Relaxed structures from a DFT study of gaseous TeCl(NMe2); name: chloro(dimethylamido)tellurium

They can include metastable forms and fragments. An ion may have rearranged or come apart. Learned potentials proposed many of the starting structures.

The neutral form of TeCl(NMe2) (2 C, 1 Cl, 6 H, 1 N and 1 Te atoms, singlet), relaxed in ωB97X-D3(BJ):
11
pbc="F F F"
Te 0.468 0.408 2.149
Cl 0.111 2.664 1.557
C 1.124 -0.228 -0.639
N 0.142 -0.449 0.416
C -1.228 -0.457 -0.083
H 2.131 -0.292 -0.229
H 0.999 0.754 -1.115
H 1.006 -1 -1.406
H -1.325 -1.225 -0.857
H -1.51 0.511 -0.52
H -1.919 -0.688 0.728

The cation of TeCl(NMe2) (2 C, 1 Cl, 6 H, 1 N and 1 Te atoms, charge +1, doublet), relaxed in ωB97X-D3(BJ):
11
pbc="F F F"
Te 1.062 -1.438 1.32
Cl -0.77 -2.61 1.929
C -1.18 -0.015 -0.202
N 0.228 -0.126 0.145
C 1.141 0.843 -0.459
H -1.771 -0.767 0.315
H -1.291 -0.144 -1.282
H -1.534 0.981 0.078
H 1.094 0.759 -1.547
H 0.849 1.852 -0.159
H 2.171 0.666 -0.137

The anion of TeCl(NMe2) (2 C, 1 Cl, 6 H, 1 N and 1 Te atoms, charge -1, doublet), relaxed in ωB97X-D3(BJ):
11
pbc="F F F"
Te 0.374 1.039 1.807
Cl 0.692 3.195 3.553
C 1.061 -0.407 -0.81
N 0.057 -0.231 0.207
C -1.275 -0.498 -0.273
H 2.048 -0.202 -0.393
H 0.909 0.266 -1.673
H 1.053 -1.438 -1.201
H -1.361 -1.533 -0.646
H -1.564 0.169 -1.105
H -1.994 -0.36 0.535
